Relaxed structures from a DFT study of these cases:
- HfCl4 adsorbed on a full inhibitor layer of pivalic acid (bound by tBuCOOH + OH* → C5H9O2* + H2O; 2.8 per nm²) on amorphous SiO2 with 4.1 OH per nm²
- the reaction O-H* + HfCl4 → O-HfCl3* + HCl at a full inhibitor layer of pivalic acid (bound by tBuCOOH + OH* → C5H9O2* + H2O; 2.8 per nm²) on amorphous SiO2 with 4.1 OH per nm²
- the reaction [C5H9O2]* + HfCl4 → Cl* + [C5H9O2]HfCl3 at a full inhibitor layer of pivalic acid (bound by tBuCOOH + OH* → C5H9O2* + H2O; 2.8 per nm²) on amorphous SiO2 with 4.1 OH per nm²
- HfCl4 adsorbed on a full inhibitor layer of pivalic acid (bound by tBuCOOH + OH* → C5H9O2* + H2O; 2.8 per nm²), less one molecule per cell, on amorphous SiO2 with 4.1 OH per nm²
- the reaction O-H* + HfCl4 → O-HfCl3* + HCl at a full inhibitor layer of pivalic acid (bound by tBuCOOH + OH* → C5H9O2* + H2O; 2.8 per nm²), less one molecule per cell, on amorphous SiO2 with 4.1 OH per nm²
- the reaction [C5H9O2]* + HfCl4 → Cl* + [C5H9O2]HfCl3 at a full inhibitor layer of pivalic acid (bound by tBuCOOH + OH* → C5H9O2* + H2O; 2.8 per nm²), less one molecule per cell, on amorphous SiO2 with 4.1 OH per nm²

They can include metastable forms and reference structures, such as a clean host or a free molecule. Learned potentials proposed many of the starting structures, and made any amorphous part.

A slab (C20Cl4H44HfO64Si29), relaxed in r2SCAN+rVV10 with the first 34 atoms held:
162
Lattice="12.0481 0 0 -0.1842 12.0409 0 0 0 30" pbc="T T F"
H 6.495 8.504 6
H 1.397 2.37 6.221
H 5.891 4.253 6.189
H 11.44 11.547 6.235
O 0.269 11.591 6.618
O 0.771 2.226 6.933
O 8.161 3.645 7.092
H 10.633 4.226 7.212
Si 6.606 3.958 7.436
Si 6.571 8.685 7.449
Si 0.771 0.764 7.654
O 7.192 10.182 7.744
H 2.94 4.14 7.884
Si 9.444 3.98 8.027
O 5.941 2.668 8.148
O 7.549 7.546 8.092
O 5.076 8.57 8.086
O 2.237 0.405 8.21
O 6.488 5.182 8.481
O 9.145 0.083 8.704
O 11.695 0.874 8.784
O 9.067 5.368 8.81
O 3.884 10.753 8.875
O 9.703 2.679 8.951
Si 7.654 6.183 8.968
Si 7.948 10.878 9.001
Si 3.326 0.06 9.346
Si 10.2 1.178 9.301
Si 4.285 9.267 9.312
O 8.806 9.659 9.647
O 2.968 8.441 9.835
O 6.863 11.426 10.101
O 5.329 9.28 10.562
O 2.308 11.819 10.685
Si 3.011 4.293 9.327
O 3.032 5.891 9.455
O 4.479 1.158 9.656
Si 5.363 2.513 9.67
O 4.377 3.74 9.991
O 1.79 3.596 10.134
O 7.291 6.454 10.515
Si 2.844 7.018 10.562
O 6.516 2.623 10.827
O 10.334 1.114 10.905
O 1.391 6.769 11.244
Si 9.175 9.457 11.219
O 11.716 3.302 11.55
O 10.656 9.982 11.465
O 4.118 7.042 11.583
Si 1.288 3.317 11.654
O 8.986 7.946 11.745
Si 7.101 11.491 11.713
O 9.024 3.174 11.797
Si 10.45 2.376 11.93
Si 4.966 8.4 11.922
Si 7.592 2.437 12.029
Si 7.654 7.051 11.96
Si 1.967 0.295 12.114
O 7.95 0.863 12.063
O 8.136 10.328 12.112
O 1.93 1.924 12.2
O 0.286 11.796 12.229
O 6.394 7.923 12.535
O 1.729 4.573 12.614
Si 1.18 6.105 12.716
Si 11.413 10.603 12.752
O 5.88 11.341 12.774
O 4.019 9.267 12.893
O 7.969 5.871 13.01
O 2.743 11.612 13.187
O 11.725 6.074 13.339
O 0.217 9.343 13.296
O 10.758 1.831 13.414
O 7.077 2.766 13.546
H 4.725 5.939 13.719
O 1.935 7.197 13.663
O 10.318 11.257 13.767
Si 3.315 10.307 13.933
Si 1.13 8.477 14.307
Si 10.301 0.678 14.439
Si 5.854 11.382 14.416
H 5.353 4.465 14.477
Si 8.594 5.583 14.465
H 7.849 10.266 14.543
O 9.232 4.121 14.562
C 4.679 5.31 14.609
H 3.661 4.927 14.703
O 8.761 0.984 14.81
O 9.706 6.689 14.844
O 2.25 9.494 14.844
Si 7.423 1.881 14.885
Si 11.299 6.47 14.875
O 4.458 10.82 14.932
O 6.207 0.823 14.99
O 7.012 10.363 15.028
O 0.778 12.023 15.06
H 4.198 7.991 15.242
H 9.534 3.796 15.449
O 0.106 7.775 15.355
O 7.32 5.668 15.528
C 6.426 6.589 15.835
O 11.1 0.789 15.876
O 11.642 5.281 15.933
C 5.002 6.1 15.887
C 0.327 0.366 16.018
H 3.041 6.909 16.026
C 4.064 7.279 16.052
O 6.771 7.746 16.082
Cl 9.59 9.375 16.061
O 7.353 2.703 16.313
O 1.616 4.652 16.61
H 2.924 0.409 16.73
C 0.598 5.233 16.867
O 9.446 3.154 16.978
H 5.521 4.291 16.964
H 4.226 7.802 16.993
H 2.254 2.015 17.079
H 3.835 4.807 17.12
C 4.869 5.151 17.088
Hf 7.457 9.532 17.174
H 1.422 10.379 17.225
C 8.288 2.933 17.271
C 0.861 0.375 17.433
C 2.275 0.971 17.402
H 11.018 7.508 17.6
H 1.491 7.673 17.801
Cl 5.235 10.136 17.776
H 11.803 10.475 17.842
H 10.192 5.982 17.944
C 0.743 10.94 17.869
H 11.859 2.181 18.008
H 5.1 5.656 18.027
Cl 8.222 11.632 17.963
H 7.211 5.122 18.161
C 0.302 5.889 18.213
C 11.018 6.628 18.244
H 5.618 2.826 18.283
H 2.703 0.928 18.406
C 12.004 1.164 18.371
H 11.023 0.697 18.459
H 2.409 6.345 18.535
C 1.449 6.859 18.527
H 6.448 1.315 18.658
C 7.761 3.046 18.694
C 6.4 2.378 18.891
H 1.12 10.892 18.893
C 7.694 4.568 18.961
Cl 7.923 8.123 18.988
H 11.499 4.087 19.089
H 8.697 4.971 19.091
H 1.216 4.181 19.218
C 0.293 4.76 19.256
H 10.82 6.973 19.26
H 0.412 1.21 19.363
H 9.781 2.832 19.474
H 1.279 7.296 19.513
H 8.784 1.385 19.68
C 8.776 2.471 19.689
H 6.114 2.483 19.939
H 7.131 4.742 19.88
H 0.189 5.198 20.25
H 8.498 2.806 20.69

A slab (C20Cl4H44HfO64Si29), relaxed in r2SCAN+rVV10 with the first 34 atoms held:
162
Lattice="12.0481 0 0 -0.1842 12.0409 0 0 0 30" pbc="T T F"
H 6.495 8.504 6
H 1.397 2.37 6.221
H 5.891 4.253 6.189
H 11.44 11.547 6.235
O 0.269 11.591 6.618
O 0.771 2.226 6.933
O 8.161 3.645 7.092
H 10.633 4.226 7.212
Si 6.606 3.958 7.436
Si 6.571 8.685 7.449
Si 0.771 0.764 7.654
O 7.192 10.182 7.744
H 2.94 4.14 7.884
Si 9.444 3.98 8.027
O 5.941 2.668 8.148
O 7.549 7.546 8.092
O 5.076 8.57 8.086
O 2.237 0.405 8.21
O 6.488 5.182 8.481
O 9.145 0.083 8.704
O 11.695 0.874 8.784
O 9.067 5.368 8.81
O 3.884 10.753 8.875
O 9.703 2.679 8.951
Si 7.654 6.183 8.968
Si 7.948 10.878 9.001
Si 3.326 0.06 9.346
Si 10.2 1.178 9.301
Si 4.285 9.267 9.312
O 8.806 9.659 9.647
O 2.968 8.441 9.835
O 6.863 11.426 10.101
O 5.329 9.28 10.562
O 2.308 11.819 10.685
Si 3.01 4.303 9.328
O 3.022 5.899 9.467
O 4.478 1.161 9.659
Si 5.361 2.517 9.669
O 4.376 3.746 9.988
O 1.79 3.606 10.138
O 7.282 6.472 10.507
Si 2.833 7.024 10.58
O 6.518 2.633 10.821
O 10.335 1.118 10.906
Si 9.19 9.464 11.215
O 1.384 6.762 11.273
O 10.669 10.003 11.452
O 11.727 3.303 11.555
O 4.111 7.045 11.599
Si 1.3 3.327 11.661
O 8.995 7.952 11.742
Si 7.111 11.489 11.713
O 9.03 3.181 11.795
Si 10.457 2.382 11.928
Si 7.65 7.067 11.948
Si 4.962 8.406 11.922
Si 7.596 2.447 12.021
Si 1.985 0.311 12.117
O 7.941 0.87 12.059
O 8.162 10.341 12.111
O 1.96 1.94 12.2
O 0.291 11.844 12.234
O 6.396 7.941 12.534
O 1.736 4.574 12.632
Si 11.428 10.633 12.735
Si 1.185 6.103 12.759
O 5.909 11.306 12.791
O 4.009 9.289 12.871
O 7.955 5.865 12.977
O 0.267 9.388 13.248
O 2.758 11.633 13.199
O 10.758 1.842 13.414
O 11.743 6.037 13.423
O 7.083 2.779 13.538
O 1.929 7.228 13.668
O 10.334 11.262 13.772
Si 3.334 10.319 13.933
Si 1.14 8.52 14.29
Si 10.303 0.688 14.437
Si 8.584 5.646 14.44
Si 5.892 11.351 14.432
H 4.527 7.171 14.491
O 9.258 4.204 14.584
H 7.898 10.272 14.581
O 8.76 0.988 14.798
O 9.654 6.813 14.765
Si 7.415 1.877 14.865
H 4.943 4.742 14.858
Si 11.244 6.571 14.892
O 2.268 9.514 14.851
O 4.491 10.793 14.938
O 6.214 0.807 14.977
O 0.971 0.018 15.09
O 7.063 10.356 15.072
O 0.069 7.874 15.319
H 9.511 3.857 15.475
O 7.285 5.721 15.483
C 4.322 7.281 15.557
H 3.274 7.033 15.716
O 11.096 0.825 15.876
C 4.806 4.862 15.936
H 4.507 8.305 15.875
C 0.329 0.429 16.03
C 6.576 6.644 16.085
H 3.76 4.668 16.169
O 1.568 5.24 16.21
O 11.407 5.554 16.174
Cl 9.734 9.503 16.25
O 7.328 2.715 16.277
O 7.06 7.755 16.324
H 5.426 4.122 16.436
C 5.145 6.28 16.383
H 2.914 0.719 16.707
C 0.554 5.448 16.827
H 2.107 2.271 17.002
O 9.406 3.133 16.99
C 8.235 2.946 17.255
Hf 7.57 9.629 17.29
H 1.598 10.592 17.261
C 0.871 0.524 17.441
C 2.225 1.247 17.367
Cl 5.28 10.094 17.79
C 4.801 6.495 17.866
H 3.717 6.57 17.937
H -0.047 10.568 17.937
C 0.899 11.114 17.916
Cl 8.146 11.837 17.935
H 11.735 2.256 18.017
H 7.018 5.12 17.993
H 0.083 7.836 17.977
H 5.528 2.977 18.144
H 1.807 7.446 18.077
C 0.477 5.711 18.319
H 5.226 7.417 18.26
C 11.957 1.249 18.377
H 2.666 1.286 18.366
H 11.01 0.716 18.462
H 5.12 5.658 18.483
H 10.414 6.184 18.457
C 0.821 7.209 18.48
H 6.277 1.444 18.607
C 7.651 3.133 18.646
H 10.779 4.462 18.632
H 2.495 4.936 18.606
C 6.262 2.516 18.805
C 7.578 4.666 18.806
H 8.572 5.107 18.828
C 11.125 5.468 18.87
H 1.314 11.129 18.926
H 1.216 3.787 19.007
C 1.503 4.839 19.045
Cl 8.114 8.403 19.215
H 0.359 1.322 19.371
H 9.629 2.919 19.537
H 0.811 7.455 19.544
C 8.604 2.6 19.722
H 7.07 4.905 19.742
H 8.582 1.515 19.778
H 5.93 2.668 19.835
H 11.134 5.59 19.956
H 1.555 5.14 20.093
H 8.289 3.001 20.687

A slab (C20H44O64Si29), relaxed in r2SCAN+rVV10 with the first 34 atoms held:
157
Lattice="12.0481 0 0 -0.1842 12.0409 0 0 0 27.5" pbc="T T F"
H 6.495 8.504 6
H 1.397 2.37 6.221
H 5.891 4.253 6.189
H 11.44 11.547 6.235
O 0.269 11.591 6.618
O 0.771 2.226 6.933
O 8.161 3.645 7.092
H 10.633 4.226 7.212
Si 6.606 3.958 7.436
Si 6.571 8.685 7.449
Si 0.771 0.764 7.654
O 7.192 10.182 7.743
H 2.94 4.14 7.884
Si 9.444 3.98 8.027
O 5.941 2.668 8.148
O 7.549 7.546 8.092
O 5.076 8.57 8.086
O 2.237 0.405 8.21
O 6.488 5.182 8.481
O 9.145 0.083 8.704
O 11.695 0.874 8.784
O 9.067 5.368 8.81
O 3.884 10.753 8.875
O 9.703 2.679 8.951
Si 7.654 6.183 8.968
Si 7.948 10.878 9
Si 3.326 0.06 9.347
Si 10.2 1.178 9.301
Si 4.285 9.267 9.312
O 8.806 9.659 9.647
O 2.968 8.441 9.835
O 6.863 11.426 10.101
O 5.329 9.28 10.562
O 2.308 11.819 10.685
Si 3.002 4.295 9.33
O 2.99 5.889 9.475
O 4.474 1.163 9.659
Si 5.355 2.519 9.66
O 4.376 3.749 9.987
O 1.796 3.57 10.137
O 7.316 6.458 10.519
Si 2.837 7.024 10.585
O 6.544 2.635 10.772
O 10.334 1.104 10.909
Si 9.189 9.486 11.219
O 1.403 6.786 11.31
O 10.664 10.032 11.493
O 11.743 3.269 11.573
O 4.133 7.032 11.578
Si 1.316 3.307 11.667
O 9.008 7.979 11.745
Si 7.086 11.505 11.7
O 9.046 3.175 11.801
Si 10.463 2.363 11.937
Si 4.977 8.39 11.918
Si 7.597 2.459 11.987
Si 7.678 7.071 11.96
Si 2.012 0.291 12.14
O 7.93 0.878 12.07
O 8.151 10.365 12.108
O 1.982 1.923 12.216
O 0.314 11.835 12.324
O 6.417 7.947 12.521
O 1.736 4.571 12.614
O 5.825 11.333 12.693
Si 1.205 6.101 12.785
Si 11.423 10.63 12.789
O 4.015 9.248 12.886
O 8.035 5.921 13.021
O 2.771 11.602 13.235
O 0.248 9.385 13.329
O 10.747 1.82 13.431
O 11.737 6.09 13.405
O 7.027 2.825 13.466
O 1.956 7.224 13.704
O 10.33 11.249 13.85
Si 3.377 10.285 13.961
H 7.849 10.211 14.158
Si 1.163 8.503 14.333
Si 5.93 11.331 14.343
Si 10.235 0.701 14.462
Si 8.514 5.785 14.556
O 8.709 1.083 14.806
Si 7.322 1.916 14.784
O 9.083 4.302 14.767
O 7.198 10.454 14.827
O 6.16 0.806 14.879
Si 11.279 6.553 14.905
O 9.698 6.861 14.899
O 2.299 9.498 14.887
O 4.569 10.726 14.948
H 5.164 7.705 15.224
O 0.956 0.005 15.404
O 7.183 6.262 15.412
O 0.095 7.857 15.382
O 1.605 5.013 15.5
H 9.296 3.964 15.667
O 10.955 0.729 15.943
H 4.301 6.322 15.91
O 11.536 5.432 16.095
C 4.768 7.281 16.146
C 0.077 0.098 16.224
O 7.158 2.775 16.171
C 0.758 5.028 16.36
H 3.994 7.955 16.52
H 7.015 8.876 16.542
C 6.985 6.221 16.746
H 11.165 9.646 16.835
O 9.182 3.008 17.095
C 8.008 2.752 17.226
C 5.862 7.136 17.205
H 1.597 10.225 17.192
H 1.92 2.778 17.438
H 3.06 4.117 17.415
C 6.541 8.499 17.448
H 9.92 10.765 17.419
O 7.687 5.563 17.478
H 6.809 0.383 17.623
C 10.928 10.388 17.6
C -0.088 11.533 17.616
H 5.312 2.404 17.818
C 1.012 4.717 17.82
H 5.78 9.222 17.751
C 2.174 3.727 17.914
H 2.304 6.475 17.944
C 1.304 10.986 17.914
H 2.053 11.78 17.877
H 11.433 3.289 18.028
H 7.289 8.424 18.24
H 8.424 0.387 18.358
H 10.787 0.997 18.416
H 4.721 5.695 18.368
C 1.419 6.07 18.437
H 0.608 6.796 18.354
C 7.403 0.758 18.459
C 7.372 2.3 18.521
C 11.812 4.184 18.517
H 11.007 4.917 18.514
C 5.276 6.622 18.518
C 5.925 2.777 18.638
H 5.882 3.866 18.64
H 10.941 9.888 18.571
C 11.739 0.529 18.666
H 0.445 1.313 18.756
H 4.583 7.365 18.918
H 1.314 10.547 18.914
H 2.414 3.537 18.963
H 6.059 6.443 19.256
H 6.981 0.358 19.383
H 1.646 5.925 19.496
H 11.646 0.038 19.637
H 5.504 2.413 19.578
H 9.236 2.45 19.63
H 0.008 3.937 19.553
C 8.207 2.806 19.694
H 8.226 3.897 19.704
H 7.773 2.452 20.631

A slab (C20H44O64Si29), relaxed in r2SCAN+rVV10 with the first 34 atoms held:
157
Lattice="12.0481 0 0 -0.1842 12.0409 0 0 0 27.5" pbc="T T F"
H 6.495 8.504 6
H 1.397 2.37 6.221
H 5.891 4.253 6.189
H 11.44 11.547 6.235
O 0.269 11.591 6.618
O 0.771 2.226 6.933
O 8.161 3.645 7.092
H 10.633 4.226 7.212
Si 6.606 3.958 7.436
Si 6.571 8.685 7.449
Si 0.771 0.764 7.654
O 7.192 10.182 7.743
H 2.94 4.14 7.884
Si 9.444 3.98 8.027
O 5.941 2.668 8.148
O 7.549 7.546 8.092
O 5.076 8.57 8.086
O 2.237 0.405 8.21
O 6.488 5.182 8.481
O 9.145 0.083 8.704
O 11.695 0.874 8.784
O 9.067 5.368 8.81
O 3.884 10.753 8.875
O 9.703 2.679 8.951
Si 7.654 6.183 8.968
Si 7.948 10.878 9
Si 3.326 0.06 9.347
Si 10.2 1.178 9.301
Si 4.285 9.267 9.312
O 8.806 9.659 9.647
O 2.968 8.441 9.835
O 6.863 11.426 10.101
O 5.329 9.28 10.562
O 2.308 11.819 10.685
Si 3.003 4.294 9.327
O 3.002 5.889 9.463
O 4.473 1.162 9.659
Si 5.353 2.518 9.654
O 4.372 3.745 9.99
O 1.79 3.573 10.128
O 7.327 6.447 10.526
Si 2.839 7.02 10.574
O 6.554 2.642 10.746
O 10.337 1.105 10.909
Si 9.192 9.489 11.22
O 1.398 6.771 11.284
O 10.672 10.027 11.501
O 11.749 3.273 11.584
O 4.125 7.031 11.579
Si 1.322 3.307 11.661
O 9.016 7.975 11.739
Si 7.093 11.494 11.712
O 9.053 3.179 11.777
Si 10.466 2.364 11.936
Si 4.977 8.389 11.913
Si 7.6 2.472 11.961
Si 7.687 7.076 11.964
Si 2.002 0.29 12.135
O 7.905 0.889 12.087
O 8.166 10.37 12.094
O 1.981 1.921 12.209
O 0.31 11.828 12.335
O 6.408 7.929 12.512
O 1.769 4.569 12.601
O 5.844 11.297 12.721
Si 1.226 6.096 12.763
Si 11.398 10.64 12.807
O 4.016 9.245 12.887
O 8.039 5.931 13.043
O 2.764 11.606 13.23
O 10.731 1.825 13.433
O 7.026 2.901 13.423
O 11.773 6.05 13.411
O 0.205 9.393 13.382
O 1.96 7.242 13.667
Si 3.376 10.294 13.947
O 10.313 11.279 13.858
Si 1.164 8.502 14.33
Si 5.923 11.382 14.37
Si 10.188 0.719 14.466
Si 8.602 5.711 14.53
Si 7.281 1.983 14.738
O 9.195 4.226 14.704
O 6.101 0.896 14.792
O 8.682 1.181 14.83
Si 11.345 6.5 14.921
O 9.764 6.783 14.924
O 2.304 9.497 14.876
O 4.553 10.749 14.942
H 4.372 7.544 14.979
O 7.214 10.688 15.012
H 7.233 9.715 15.111
H 4.515 5.798 15.249
O 7.256 8.062 15.328
O 0.929 0.079 15.435
O 0.149 7.807 15.403
O 1.679 4.991 15.5
H 9.303 3.948 15.641
O 7.349 5.869 15.623
C 4.416 6.767 15.741
C 6.803 7.068 15.857
O 10.902 0.742 15.961
O 7.066 2.856 16.11
O 11.607 5.365 16.103
C 0.025 0.103 16.231
C 0.816 4.922 16.342
H 3.467 6.771 16.278
C 5.571 7.028 16.728
H 5.281 9.184 16.699
H 11.043 9.635 16.663
H 1.491 10.115 17.083
H 7.139 0.227 17.245
H 1.913 2.532 17.175
C 7.807 2.854 17.232
H 5.729 4.929 17.239
O 8.898 3.381 17.264
H 3.078 3.845 17.325
H 9.826 10.737 17.324
C 5.377 8.375 17.421
H 5.224 1.88 17.507
C 10.823 10.324 17.479
C -0.165 11.438 17.578
H 11.42 3.034 17.742
C 5.653 5.89 17.745
C 2.174 3.417 17.76
C 1.035 4.435 17.76
C 1.213 10.841 17.846
H 1.98 11.617 17.855
H 4.462 8.343 18.016
H 8.671 0.511 18.079
H 6.214 8.6 18.086
C 7.589 0.624 18.156
H 2.361 6.125 18.164
C 7.2 2.098 18.4
C 5.675 2.21 18.442
C 11.806 3.849 18.353
H 11.019 4.598 18.427
H 4.751 5.888 18.361
H 6.516 6.006 18.405
H 10.822 9.754 18.411
H 10.76 0.884 18.499
H 0.657 6.445 18.529
H 5.354 3.233 18.641
C 1.443 5.688 18.559
C 11.695 0.364 18.704
H 2.39 3.106 18.785
H 1.208 10.345 18.819
H 0.428 1.109 18.852
H 7.236 0.026 18.998
H 5.298 1.577 19.247
H -0.034 3.463 19.353
H 1.613 5.407 19.601
H 11.399 11.841 19.633
H 8.907 2.491 19.685
C 7.822 2.592 19.703
H 7.584 3.643 19.876
H 7.429 2.009 20.538

A slab (C20Cl4H44HfO64Si29), relaxed in r2SCAN+rVV10 with the first 34 atoms held:
162
Lattice="12.0481 0 0 -0.1842 12.0409 0 0 0 30" pbc="T T F"
H 6.495 8.504 6
H 1.397 2.37 6.221
H 5.891 4.253 6.189
H 11.44 11.547 6.235
O 0.269 11.591 6.618
O 0.771 2.226 6.933
O 8.161 3.645 7.092
H 10.633 4.226 7.212
Si 6.606 3.958 7.436
Si 6.571 8.685 7.449
Si 0.771 0.764 7.654
O 7.192 10.182 7.744
H 2.94 4.14 7.884
Si 9.444 3.98 8.027
O 5.941 2.668 8.148
O 7.549 7.546 8.092
O 5.076 8.57 8.086
O 2.237 0.405 8.21
O 6.488 5.182 8.481
O 9.145 0.083 8.704
O 11.695 0.874 8.784
O 9.067 5.368 8.81
O 3.884 10.753 8.875
O 9.703 2.679 8.951
Si 7.654 6.183 8.968
Si 7.948 10.878 9.001
Si 3.326 0.06 9.346
Si 10.2 1.178 9.301
Si 4.285 9.267 9.312
O 8.806 9.659 9.647
O 2.968 8.441 9.835
O 6.863 11.426 10.101
O 5.329 9.28 10.562
O 2.308 11.819 10.685
Si 3.014 4.293 9.326
O 3.033 5.89 9.457
O 4.477 1.16 9.658
Si 5.365 2.513 9.671
O 4.377 3.739 9.992
O 1.79 3.592 10.128
O 7.296 6.457 10.514
Si 2.847 7.019 10.564
O 6.519 2.631 10.824
O 10.335 1.108 10.905
O 1.389 6.766 11.241
Si 9.185 9.463 11.213
O 11.716 3.305 11.543
O 10.671 9.987 11.471
Si 1.289 3.315 11.646
O 4.119 7.046 11.584
O 9 7.95 11.737
Si 7.098 11.476 11.727
O 9.027 3.167 11.801
Si 10.453 2.375 11.919
Si 4.969 8.407 11.924
Si 7.588 2.436 12.032
Si 7.66 7.065 11.954
Si 1.973 0.294 12.116
O 7.93 0.862 12.073
O 8.172 10.346 12.097
O 1.924 1.923 12.198
O 0.286 11.799 12.259
O 6.397 7.927 12.53
O 1.733 4.567 12.608
Si 1.185 6.098 12.712
Si 11.425 10.594 12.759
O 5.9 11.284 12.799
O 4.011 9.269 12.887
O 7.985 5.889 13.006
O 2.734 11.618 13.199
O 0.192 9.327 13.332
O 10.788 1.806 13.393
O 11.735 6.057 13.351
O 7.088 2.792 13.547
H 4.769 5.933 13.655
O 1.943 7.192 13.652
O 10.327 11.227 13.83
Si 3.335 10.317 13.937
Si 1.152 8.466 14.312
Si 10.299 0.704 14.444
H 5.387 4.455 14.411
C 4.707 5.296 14.538
Si 8.61 5.62 14.462
Si 5.917 11.318 14.459
O 9.282 4.174 14.563
H 3.689 4.912 14.607
O 8.777 1.031 14.814
O 9.71 6.752 14.837
O 2.265 9.489 14.837
Si 7.402 1.877 14.874
Si 11.299 6.471 14.875
O 4.46 10.827 14.942
O 6.206 0.814 14.951
H 9.875 10.156 15.079
O 7.02 10.381 15.138
O 0.739 11.875 15.118
H 4.166 7.957 15.207
O 0.138 7.752 15.367
H 9.528 3.819 15.456
O 7.338 5.685 15.527
C 5.004 6.075 15.831
C 6.414 6.597 15.772
O 11.108 0.797 15.878
O 6.724 7.776 15.94
O 11.571 5.313 15.991
H 3.027 6.842 15.972
C 4.042 7.231 16.006
C 0.305 0.294 16.051
Cl 9.83 9.459 16.202
O 7.331 2.709 16.302
O 1.66 4.813 16.378
H 2.791 1.004 16.683
C 0.628 5.261 16.8
H 5.579 4.278 16.891
O 9.424 3.156 16.965
H 3.869 4.718 17.023
C 4.888 5.106 17.014
H 4.19 7.741 16.956
Hf 7.204 9.651 16.986
H 1.721 2.355 17.095
H 1.945 10.675 17.132
C 8.262 2.941 17.257
C 2.041 1.355 17.394
C 0.855 0.372 17.46
H 11.205 7.469 17.807
C 1.191 11.019 17.839
H 0.376 10.292 17.872
Cl 8.075 11.674 17.871
H 5.081 5.609 17.964
H 1.678 7.506 18.018
Cl 5.104 9.984 17.967
H 10.303 5.974 18.065
H 11.425 1.798 18.162
H 7.196 5.143 18.175
C 0.413 5.744 18.228
H 5.594 2.89 18.295
H 2.504 1.417 18.381
C 11.174 6.543 18.384
H 11.035 0.127 18.538
C 11.855 0.844 18.46
H 2.55 6.052 18.528
C 1.617 6.603 18.63
Cl 8.12 8.127 18.613
H 6.392 1.357 18.653
C 7.743 3.061 18.682
H 11.546 3.868 18.84
H 1.644 11.068 18.831
C 6.372 2.42 18.892
H 1.264 3.885 18.992
C 7.702 4.583 18.955
H 8.713 4.977 19.049
C 0.359 4.483 19.104
H 0.266 0.953 19.444
H 11.035 6.816 19.432
H 9.753 2.866 19.491
H 8.797 1.381 19.611
C 8.756 2.466 19.669
H 1.503 6.908 19.672
H 6.1 2.526 19.944
H 7.176 4.758 19.896
H 0.262 4.781 20.15
H 8.451 2.747 20.678
